Relaxed structures from a DFT study of MoCl2 adsorbed on Si-terminated Mo5Si3(110)

They can include metastable forms and reference structures, such as a clean host or a free molecule. Learned potentials proposed many of the starting structures, and made any amorphous part.

A slab (Cl2Mo31Si24), relaxed in rev-vdW-DF2 with the first 21 atoms held:
57
Lattice="10.0396 0 0 -0.743 10.012 0 0 0 22.5" pbc="T T F"
Si 9.141 0.834 6
Si 7.344 2.503 6
Si 5.547 4.172 6
Si 3.75 5.84 6
Si 1.953 7.509 6
Si 0.156 9.178 6
Mo 6.842 0.161 7.01
Mo 1.4 1.508 7.01
Mo 3.248 3.498 7.01
Mo 7.846 4.845 7.01
Mo -0.346 6.835 7.01
Mo 4.251 8.183 7.01
Si 4.121 0.834 7.129
Si 0.527 4.172 7.129
Si 6.973 7.509 7.129
Mo 8.93 2.409 8.058
Mo 5.758 2.597 8.058
Mo 5.335 5.746 8.058
Mo 2.164 5.935 8.058
Mo 1.741 9.083 8.058
Mo 8.61 9.272 8.058
Mo 5.006 0.011 9.441
Si 0.773 0.833 9.375
Si 7.483 0.814 9.41
Mo 3.232 1.652 9.419
Mo 1.409 3.346 9.419
Si 3.862 4.159 9.369
Si 7.22 4.163 9.389
Mo -0.36 4.993 9.441
Mo 7.869 6.67 9.403
Si 0.258 7.523 9.41
Si 3.617 7.508 9.389
Mo 6.069 8.341 9.403
Mo 5.767 2.549 10.738
Mo 5.295 5.703 10.737
Mo 2.115 5.94 10.738
Mo 8.909 2.45 10.754
Mo 1.784 9.067 10.755
Mo 8.626 9.29 10.758
Si 6.903 7.435 11.598
Mo 1.399 1.508 11.723
Mo 3.249 3.499 11.727
Si 4.064 0.88 11.809
Si 0.576 4.118 11.808
Mo 7.859 4.841 11.814
Mo 4.246 8.197 11.814
Mo 6.775 0.148 11.86
Mo -0.354 6.768 11.86
Si 9.191 0.911 12.849
Si 7.332 2.51 12.823
Si 5.52 4.134 12.768
Si 3.714 5.811 12.768
Si 1.96 7.498 12.823
Si 0.227 9.234 12.849
Mo 7.954 8.567 13.382
Cl 8.595 6.14 14.018
Cl 5.487 9.026 14.019

A slab (Cl2Mo31Si24), relaxed in rev-vdW-DF2 with the first 21 atoms held:
57
Lattice="10.0396 0 0 -0.743 10.012 0 0 0 22.5" pbc="T T F"
Si 9.141 0.834 6
Si 7.344 2.503 6
Si 5.547 4.172 6
Si 3.75 5.84 6
Si 1.953 7.509 6
Si 0.156 9.178 6
Mo 6.842 0.161 7.01
Mo 1.4 1.508 7.01
Mo 3.248 3.498 7.01
Mo 7.846 4.845 7.01
Mo -0.346 6.835 7.01
Mo 4.251 8.183 7.01
Si 4.121 0.834 7.129
Si 0.527 4.172 7.129
Si 6.973 7.509 7.129
Mo 8.93 2.409 8.058
Mo 5.758 2.597 8.058
Mo 5.335 5.746 8.058
Mo 2.164 5.935 8.058
Mo 1.741 9.083 8.058
Mo 8.61 9.272 8.058
Mo 5.004 -0.001 9.439
Si 0.781 0.83 9.372
Si 7.474 0.815 9.401
Mo 3.237 1.648 9.414
Mo 1.408 3.348 9.428
Si 3.874 4.158 9.375
Si 7.213 4.159 9.378
Mo -0.358 4.98 9.432
Mo 7.863 6.673 9.414
Si 0.275 7.51 9.395
Si 3.617 7.507 9.384
Mo 6.075 8.326 9.448
Mo 8.926 2.427 10.748
Mo 5.765 2.541 10.734
Mo 5.308 5.738 10.737
Mo 2.136 5.925 10.72
Mo 8.6 9.291 10.708
Mo 1.778 9.064 10.768
Mo 1.409 1.512 11.719
Mo 3.246 3.494 11.727
Mo 7.871 4.831 11.726
Si 6.992 7.408 11.732
Si 4.061 0.881 11.789
Mo -0.371 6.815 11.769
Mo 4.231 8.18 11.829
Mo 6.784 0.122 11.86
Si 0.531 4.166 11.853
Si 9.198 0.884 12.834
Si 7.332 2.513 12.792
Si 5.544 4.156 12.751
Si 3.723 5.797 12.777
Si 1.919 7.442 12.801
Si 0.192 9.218 12.833
Mo 7.99 8.61 13.565
Cl 5.297 9.078 13.97
Cl 8.18 7.866 15.717

A slab (Cl2Mo31Si24), relaxed in rev-vdW-DF2 with the first 21 atoms held:
57
Lattice="10.0396 0 0 -0.743 10.012 0 0 0 22.5" pbc="T T F"
Si 9.141 0.834 6
Si 7.344 2.503 6
Si 5.547 4.172 6
Si 3.75 5.84 6
Si 1.953 7.509 6
Si 0.156 9.178 6
Mo 6.842 0.161 7.01
Mo 1.4 1.508 7.01
Mo 3.248 3.498 7.01
Mo 7.846 4.845 7.01
Mo -0.346 6.835 7.01
Mo 4.251 8.183 7.01
Si 4.121 0.834 7.129
Si 0.527 4.172 7.129
Si 6.973 7.509 7.129
Mo 8.93 2.409 8.058
Mo 5.758 2.597 8.058
Mo 5.335 5.746 8.058
Mo 2.164 5.935 8.058
Mo 1.741 9.083 8.058
Mo 8.61 9.272 8.058
Mo 5.007 0.026 9.432
Si 0.775 0.849 9.374
Si 7.475 0.848 9.378
Mo 3.241 1.659 9.428
Mo 1.412 3.358 9.414
Si 3.868 4.176 9.372
Si 7.214 4.191 9.4
Mo -0.355 5.007 9.439
Mo 7.87 6.693 9.448
Si 0.289 7.511 9.384
Si 3.631 7.509 9.395
Mo 6.082 8.345 9.414
Mo 8.924 2.465 10.735
Mo 5.762 2.579 10.748
Mo 5.346 5.727 10.708
Mo 1.769 9.093 10.719
Mo 8.637 9.28 10.736
Mo 2.128 5.955 10.768
Mo 6.817 0.176 11.726
Mo 1.403 1.512 11.727
Mo 3.24 3.493 11.719
Si 6.954 7.611 11.733
Si 0.588 4.125 11.789
Mo -0.326 6.838 11.829
Mo 4.277 8.201 11.77
Si 4.118 0.839 11.853
Mo 7.905 4.883 11.858
Si 9.144 0.85 12.751
Si 7.357 2.493 12.792
Si 5.491 4.121 12.833
Si 3.715 5.8 12.833
Si 1.986 7.576 12.801
Si 0.183 9.221 12.777
Mo 5.958 6.406 13.565
Cl 8.649 5.941 13.968
Cl 5.775 7.137 15.722
